Relaxed structures: amorphous Si60Sr24Ca16 oxide

A learned potential made each cell by melting and quenching, and DFT then relaxed it at 0 K.

A cell of the glass, with its volume free (Ca6O61Si23Sr9), relaxed in r2SCAN+rVV10:
99
Lattice="11.1992 0 0 0 11.1992 0 0 0 11.1992" pbc="T T T"
Sr 7.368 9.899 0.031
O 10.288 2.551 0.092
O 3.869 5.163 0.296
O 2.138 3.111 0.38
Si 8.811 2.023 0.531
O 3.892 11.05 0.536
O 5.951 7.745 0.714
O 2.197 9.187 1.006
O 1.279 0.475 1.11
O 8.735 0.547 1.118
O 10.575 5.705 1.07
O 7.415 5.652 1.348
Si 2.555 10.768 1.408
O 8.008 3.099 1.489
Sr 10.273 9.773 1.62
Sr 3.806 7.271 1.749
Si 7.125 7.263 1.726
O 8.326 8.302 1.7
Ca 0.334 2.442 2.062
Si 7.333 4.304 2.335
Sr 3.585 3.51 2.357
Si 11.192 5.806 2.57
O 1.265 6.836 2.622
O 5.858 4.034 2.901
O 3.055 10.9 2.954
O 0.466 4.377 3.088
O 6.341 7.091 3.173
O 10.028 6.475 3.523
O 8.289 4.527 3.659
O 3.245 5.534 3.728
O 2.098 2.074 3.779
O 0.583 11.047 3.758
O 2.957 8.165 3.999
O 9.313 10.6 4.029
Si 2.116 0.491 4.072
O 10.171 1.987 4.069
Si 2.185 6.758 4.073
Si 10.461 0.491 4.495
Si 9.099 5.651 4.561
O 7.073 9.142 4.595
Si 6.715 7.544 4.7
Ca 5.033 5.027 5.045
O 7.995 6.67 5.201
Si 8.408 9.883 5.218
O 1.221 6.521 5.319
O 2.512 0.028 5.54
Ca 8.527 2.867 5.456
Sr 0.934 4.036 5.463
Sr 4.269 9.492 5.471
O 5.455 7.211 5.591
O 9.784 4.846 5.751
O 7.782 0.02 5.978
O 9.308 8.9 6.043
O 10.741 0.344 6.1
Sr 0.671 8.933 6.059
O 6.642 3.85 6.194
O 5.229 0.673 6.518
O 3.261 3.902 6.55
Si 6.541 11.184 7.044
Ca 3.226 1.536 7.133
O 2.767 8.797 7.286
O 6.162 9.583 7.292
O 9.574 2.391 7.405
Si 10.765 1.311 7.451
O 0.986 2.048 7.675
Si 6.46 4.171 7.737
Si 3.485 4.742 7.896
Sr 9.002 7.206 7.854
O 5.096 5.078 7.981
O 2.737 6.18 7.964
O 10.845 8.79 8.249
Si 3.163 7.703 8.343
O 7.175 0.474 8.475
O 7.639 4.93 8.528
O 6.038 2.838 8.61
O 4.789 7.641 8.575
O 10.593 0.3 8.727
Si 5.869 8.834 8.709
Ca 9.518 3.78 9.237
O 3.047 3.91 9.232
O 3.328 0.722 9.275
O 7.186 8.175 9.304
Si 10.653 9.953 9.311
Si 6.744 1.685 9.456
O 10.157 5.888 9.637
O 5.189 9.94 9.729
O 2.682 8.007 9.894
Ca 1.255 1.4 10.139
O 0.966 10.098 10.088
Si 4.428 0.113 10.227
Sr 6.05 5.988 10.233
O 8.016 2.249 10.256
O 9.573 9.774 10.456
O 5.722 1.084 10.558
O 1.384 5.445 10.565
Si 1.551 8.746 10.744
Si 2.625 4.418 10.755
Si 11.163 6.177 10.829
O 0.326 7.767 11.104

A cell of the glass, with its volume free (Ca6O61Si23Sr9), relaxed in r2SCAN+rVV10:
99
Lattice="11.2171 0 0 0 11.2171 0 0 0 11.2171" pbc="T T T"
Si 1.666 2.454 0.144
O 5.132 8.083 0.125
O 4.425 0.677 0.21
O 0.133 2.771 0.216
Si 8.173 2.034 0.44
O 5.278 3.412 0.383
Sr 0.87 8.982 0.425
O 6.795 1.163 0.502
O 8.6 9.835 0.488
O 9.427 1.053 0.77
Si 5.349 1.91 0.941
Ca 3.394 4.662 0.949
Sr 7.069 5.356 0.915
O 1.211 5.583 1.369
O 2.529 2.61 1.466
O 8.134 3.226 1.502
Si 9.367 10.833 1.511
Sr 10.374 4.455 1.864
O 10.814 10.41 1.984
O 5.991 9.898 2.199
Ca 4.439 8.26 2.306
O 5.219 1.817 2.516
O 2.498 9.922 2.572
O 8.588 6.071 2.758
Si 1.689 6.215 2.751
O 1.15 7.775 2.824
O 8.384 11.073 2.815
O 3.307 6.137 2.858
O 6.065 6.772 2.887
Si 7.142 10.064 3.281
Sr 3.132 1.088 3.434
Si 7.556 7.037 3.492
O 7.9 8.653 3.567
Si 1.73 9.054 3.711
Sr 7.157 2.461 3.844
O 0.928 5.389 3.965
Ca 10.625 0.154 4.163
O 2.953 8.372 4.644
O 0.699 9.693 4.745
O 6.653 10.788 4.659
O 9.227 1.849 4.977
O 1.26 1.469 5.067
Sr 4.606 6.083 5.094
O 7.438 6.746 5.106
O 4.077 10.668 5.182
O 5.222 1.783 5.259
Si 5.47 0.242 5.623
O 6.742 4.194 5.569
Si 1.1 5.247 5.585
Si 3.808 9.174 5.8
O 0.451 3.817 5.997
O 5.124 8.338 6.014
Si 7.473 5.496 6.112
O 2.559 5.493 6.16
Si 0.836 2.287 6.374
O 0.186 6.379 6.351
O 9.19 10.861 6.404
Si 9.264 1.248 6.462
O 8.962 5.36 6.738
Sr 7.355 9.196 6.935
O 5.909 0.079 7.136
O 10.809 1.453 7.106
O 9.502 7.997 7.134
O 2.879 9.437 7.147
Si 10.035 6.511 7.21
Sr 0.011 9.642 7.208
Ca 5.81 2.566 7.306
O 6.457 6.108 7.299
O 8.232 2.072 7.488
O 1.845 2.369 7.675
O 4.058 3.9 8.056
Si 3.059 2.846 8.652
Si 8.618 3.151 8.708
O 10.119 3.539 8.71
O 7.267 4.115 8.743
Sr 1.885 5.799 8.675
Si 2.985 8.961 8.705
Si 6.823 5.689 8.807
O 10.558 6.198 8.763
O 4.181 7.856 8.818
O 3.87 1.453 8.99
O 1.554 8.406 9.136
O 8.039 6.6 9.315
O 7.716 9.509 9.374
Ca 10.723 1.509 9.674
O 3.43 10.166 9.743
O 10.331 10.451 9.67
O 5.659 5.928 9.887
Si 9.522 6.506 10.007
O 8.39 2.272 10.076
O 2.364 3.37 10.087
Si 9.116 9.495 10.127
Si 3.396 0.491 10.2
Si 4.53 7.09 10.241
O 9.877 8.043 10.453
O 1.87 0.9 10.666
O 3.209 6.328 10.689
Ca 6.263 10.069 11.134
O 9.402 5.496 11.199

A cell of the glass, with its volume free (Ca6O61Si23Sr9), relaxed in r2SCAN+rVV10:
99
Lattice="11.2123 0 0 0 11.2123 0 0 0 11.2123" pbc="T T T"
Ca 0.59 2.071 0.327
Si 5.999 0.211 0.607
O 2.742 1.312 0.7
Si 0.905 5.358 0.656
O 6.588 7.706 1.112
O 4.556 10.715 1.11
Ca 4.258 8.145 1.185
O 4.485 4.42 1.347
Si 9.084 4.801 1.457
O 10.717 5.17 1.553
O 2.14 5.916 1.59
O 7.061 0.236 1.81
Si 3.571 0.68 1.902
Ca 6.293 2.995 1.984
O 8.727 3.348 1.98
Sr 9.287 10.702 2.007
O 2.067 8.595 2.145
Si 3.417 5.118 2.302
O 8.225 5.909 2.276
Si 7.64 7.459 2.304
O 8.965 8.388 2.348
Ca 11.197 7.547 2.409
O 0.499 2.309 2.645
O 4.624 1.612 2.654
O 2.805 10.968 3.001
O 4.242 6.356 3.053
O 2.62 4.087 3.253
Si 2.644 9.397 3.398
O 4.323 8.875 3.583
Si 1.421 3.077 3.697
O 6.656 7.56 3.674
Sr 5.856 11.12 3.892
Si 5.042 7.409 4.031
Sr 9.465 2.561 4.111
O 7.027 2.934 4.129
O 10.954 6.647 4.325
O 8.889 0.106 4.415
O 0.316 3.99 4.557
O 2.154 2.103 4.754
O 1.959 9.183 4.809
Si 0.421 5.499 5.202
O 4.636 3.113 5.331
Si 6.251 2.916 5.509
O 4.963 7.124 5.579
O 4.066 0.499 5.65
Si 3.477 1.959 5.668
O 1.844 5.947 5.731
O 9.226 8.907 5.767
Si 9.27 10.502 5.759
O 6.216 9.94 5.985
O 6.534 1.449 6.167
Sr 0.345 8.254 6.248
O 10.827 10.848 6.188
O 6.782 4.046 6.547
Sr 7.29 7.642 6.458
Sr 3.699 9.51 6.484
O 10.675 5.402 6.592
Sr 3.8 5.314 6.825
Si 6.729 11.199 6.811
O 8.351 11.114 7.033
O 3.041 2.556 7.148
O 0.481 1.797 7.288
Si 0.34 0.178 7.537
O 1.658 10.534 7.846
O 3.413 7.473 7.882
Si 1.684 2.591 8.042
O 1.354 4.202 8.1
Si 0.122 5.259 8.062
Si 6.757 4.466 8.152
O 7.317 5.957 8.242
O 6.062 0.026 8.306
O 0.669 6.75 8.512
O 5.285 4.272 8.75
O 6.665 8.617 8.681
O 10.498 0.036 8.793
O 7.881 3.5 8.942
O 10.178 4.88 9.087
Si 5.891 9.873 9.222
Si 3.636 8.01 9.335
O 4.25 9.608 9.251
Sr 8.142 1.042 9.522
O 1.989 1.925 9.454
O 10.801 8.801 9.684
Si 9.148 3.956 9.905
Si 0.719 7.68 9.853
O 2.174 8.397 10.049
Ca 2.453 10.997 10.099
Ca 6.796 6.908 10.205
Si 10.527 10.355 10.186
O 4.524 7.227 10.396
O 9.781 2.616 10.47
Sr 3.896 3.226 10.523
O 6.417 10.343 10.663
O 9.102 10.525 10.852
O 1.395 4.138 11.028
O 8.577 4.979 11.085
O 5.881 1.676 11.153
O 0.421 6.775 11.153
O 0.472 10.884 11.165

A cell of the glass, with its volume free (Ca6O62Si23Sr10), relaxed in r2SCAN+rVV10:
101
Lattice="11.3873 0 0 0 11.3873 0 0 0 11.3873" pbc="T T T"
O 10.907 8.532 0.017
O 7.762 6.418 0.05
O 10.766 11.091 0.414
O 6.421 0.121 0.53
Sr 7.244 8.69 0.471
O 3.702 0.014 0.781
O 0.944 6.093 0.755
O 4.721 3.152 1.255
Si 4.168 4.686 1.291
Si 5.16 11.176 1.535
O 5.261 5.743 1.736
O 9.656 5.056 1.864
Ca 7.483 5.3 1.942
O 10.864 2.686 1.997
Si 1.597 5.761 2.14
O 5.281 9.703 2.124
O 2.823 4.68 2.224
Ca 10.959 9.454 2.183
O 7.203 2.775 2.272
O 8.788 9.359 2.358
Sr 8.968 0.987 2.526
Si 5.651 2.556 2.486
O 5.227 0.949 2.7
Si 10.575 4.093 2.724
O 2.288 7.135 2.784
O 0.54 5.01 3.145
Ca 5.033 7.473 3.09
O 7.262 7.37 3.235
O 5.069 3.395 3.737
Si 8.151 8.671 3.71
O 1.241 9.184 3.927
O 10.735 10.879 3.975
O 10.022 3.803 4.259
Si 2.237 7.913 4.258
O 7.286 9.837 4.498
O 5.227 5.912 4.733
O 3.691 8.466 4.654
O 9.203 8.116 4.849
Sr 5.039 10.556 4.793
Si 0.488 10.272 4.935
Si 5.501 4.352 4.974
O 9.026 1.434 5.084
Sr 1.793 4.301 5.121
O 1.671 6.869 5.329
O 1.611 0.027 5.38
Si 10.016 2.644 5.4
O 0.255 2.264 5.569
O 6.946 4.122 5.595
Ca 7.639 6.416 5.664
O 5.15 1.308 5.817
Ca 9.137 10.45 5.797
O 4.245 3.904 6.014
O 11.295 9.585 6.253
Si 1.269 1.269 6.36
O 2.638 2.103 6.619
Si 4.257 2.354 6.587
Ca 11.101 7.309 6.6
Sr 3.895 6.557 6.734
O 9.609 3.275 6.833
Sr 7.412 2.095 7.078
O 0.897 4.992 7.116
O 9.325 5.915 7.144
O 6.264 7.276 7.301
O 4.901 9.54 7.741
O 9.151 0.192 7.786
O 0.639 0.915 7.826
O 7.552 9.568 7.848
Si 9.256 4.494 7.89
O 5.012 2.471 8.039
O 2.458 10.509 7.954
Si 6.244 8.617 8.196
O 2.864 7.906 8.37
Si 3.473 9.346 8.507
O 7.873 4.105 8.575
Si 0.482 5.198 8.626
O 4.082 5.139 8.68
Si 8.305 10.699 8.784
Si 1.217 11.137 8.785
O 0.155 6.734 8.984
O 10.482 4.354 9.06
O 7.171 0.281 9.446
O 0.147 10.086 9.36
Si 4.78 2.113 9.591
Sr 6.384 5.753 9.602
O 4.42 0.548 9.688
O 1.586 4.614 9.7
O 6.132 8.288 9.748
Si 3.202 4.502 9.817
O 3.481 2.915 10.087
O 9.027 9.917 10.056
O 1.843 0.423 10.183
O 3.398 9.66 10.17
O 6.142 2.381 10.425
Sr 1.77 7.61 10.511
Si 3.321 11.233 10.623
Si 10.556 9.937 10.697
Si 7.173 1.155 10.841
Sr 10.921 2.077 11.069
Sr 10.054 6.181 11.113
O 3.662 5.226 11.211
O 8.606 1.571 11.342

A cell of the glass, with its volume free (Ca6O61Si23Sr9), relaxed in r2SCAN+rVV10:
99
Lattice="11.2275 0 0 0 11.2275 0 0 0 11.2275" pbc="T T T"
O 7.606 10.357 0.092
Ca 6.512 1.021 0.187
O 4.301 11.049 0.237
O 3.318 2.295 0.26
Si 9.484 7.344 0.269
Sr 5.636 8.948 0.333
O 5.545 6.37 0.372
O 7.582 4.768 0.477
Si 9.102 10.393 0.611
O 9.709 8.862 0.753
Sr 10.863 1.99 0.901
O 8.465 2.273 0.99
Si 4.168 5.709 0.985
O 1.469 3.756 1.326
O 3.451 7.115 1.418
O 9.442 6.422 1.598
O 1.413 8.858 1.697
O 9.38 11.099 2.016
O 7.08 7.744 2.205
O 5.799 1.728 2.258
O 4.434 4.822 2.281
Si 2.319 7.826 2.447
Ca 3.734 2.658 2.608
Si 8.373 6.971 2.71
Ca 11.092 9.843 2.792
O 0.385 0.898 3.02
O 1.619 6.743 3.387
Ca 1.091 4.543 3.526
O 3.431 8.636 3.452
O 7.828 5.705 3.59
Sr 5.251 6.85 3.584
O 9.338 7.917 3.639
Si 6.403 1.915 3.694
Ca 9.555 1.207 3.949
O 7.534 3.068 3.958
O 2.499 11.086 4.03
O 2.182 2.525 4.196
O 7.138 0.577 4.348
Si 1.393 1.104 4.294
O 10.503 3.231 4.359
O 4.994 10.318 4.468
O 5.117 2.356 4.631
Si 3.41 9.867 4.566
Si 7.637 4.534 4.668
O 9.742 10.211 4.797
Si 8.919 8.849 4.892
O 7.301 9.13 4.853
Si 6.452 10.494 5.078
O 3.723 5.807 5.189
O 6.226 4.939 5.4
O 0.237 5.341 5.518
O 0.579 0.83 5.668
Si 10.46 4.113 5.719
O 8.791 4.517 5.778
Sr 1.769 7.087 5.94
O 3.037 9.286 6.008
Si 4.79 2.278 6.222
Si 4.794 5.221 6.178
O 9.345 8.039 6.226
O 3.779 1.18 6.675
O 6.374 10.766 6.675
O 4.312 3.774 6.819
O 6.243 2.176 7.028
Sr 10.246 10.772 7.129
O 10.708 3.434 7.183
O 5.078 6.314 7.33
Sr 1.594 2.039 7.563
Si 6.864 0.744 7.728
O 8.431 0.978 7.666
Si 8.954 7.42 7.704
O 7.347 7.695 7.774
Sr 8.384 3.537 8.044
O 9.321 5.937 8.084
Sr 4.132 10.278 8.07
O 0.938 7.019 8.346
Si 6.002 7.066 8.446
O 9.885 8.494 8.615
O 0.535 0.273 8.724
Ca 11.136 4.929 9.03
O 6.013 0.518 9.051
O 5.215 8.201 9.23
O 3.231 0.982 9.292
Sr 4.795 2.927 9.251
O 6.481 5.711 9.326
Si 0.066 7.918 9.314
O 1.583 3.501 9.789
O 0.809 9.208 9.953
O 7.024 2.891 10.081
Si 0.491 10.796 10.138
O 9.585 3.696 10.253
O 10.716 6.915 10.525
O 8.004 7.207 10.78
O 10.235 11.067 10.797
Si 3.125 0.717 10.865
Si 6.944 5.962 10.876
O 3.459 4.846 11.017
Si 8.231 3.376 11.089
O 1.55 0.273 11.201
Si 2.312 3.648 11.199
